Relaxed crystal structures

MoTe2 (P-3m1), relaxed in vdW-DF3-opt2:
{"group": "P-3m1", "cell": {"a": 3.5, "c": 7.15}, "sites": [["Mo", "1a", 0, 0, 0], ["Te", "2d", "1/3", "2/3", 0.2592]]}

MoTe2 (P-3m1), relaxed in vdW-DF3-opt2:
{"group": "P-3m1", "cell": {"a": 3.522, "c": 21.019}, "sites": [["Mo", "1a", 0, 0, 0], ["Mo", "2d", "1/3", "2/3", 0.3333], ["Te", "2d", "1/3", "2/3", 0.0878], ["Te", "2d", "1/3", "2/3", 0.7532], ["Te", "2d", "1/3", "2/3", 0.5803]]}

TcTe2 (C2/m), relaxed in vdW-DF3-opt2:
{"group": "C2/m", "cell": {"a": 13.824, "b": 3.693, "c": 6.286, "beta": 113.04}, "sites": [["Tc", "4i", 0.2431, 0, 0.8061], ["Te", "4i", 0.4001, 0, 0.2083], ["Te", "4i", 0.1449, 0, 0.3266]]}

SiTe2 (P63/mmc), relaxed in vdW-DF3-opt2:
{"group": "P6_3/mmc", "cell": {"a": 3.864, "c": 12.175}, "sites": [["Si", "2c", "1/3", "2/3", 0.25], ["Te", "4f", "1/3", "2/3", 0.6041]]}

LiTe2 (I4/mmm), relaxed in vdW-DF3-opt2:
{"group": "I4/mmm", "cell": {"a": 3.151, "c": 15.815}, "sites": [["Li", "2a", 0, 0, 0], ["Te", "4e", 0, 0, 0.3646]]}

MoTe2 (P63/mmc), relaxed in vdW-DF3-opt2:
{"group": "P6_3/mmc", "cell": {"a": 3.528, "c": 14.014}, "sites": [["Mo", "2c", "1/3", "2/3", 0.25], ["Te", "4f", "1/3", "2/3", 0.6205]]}
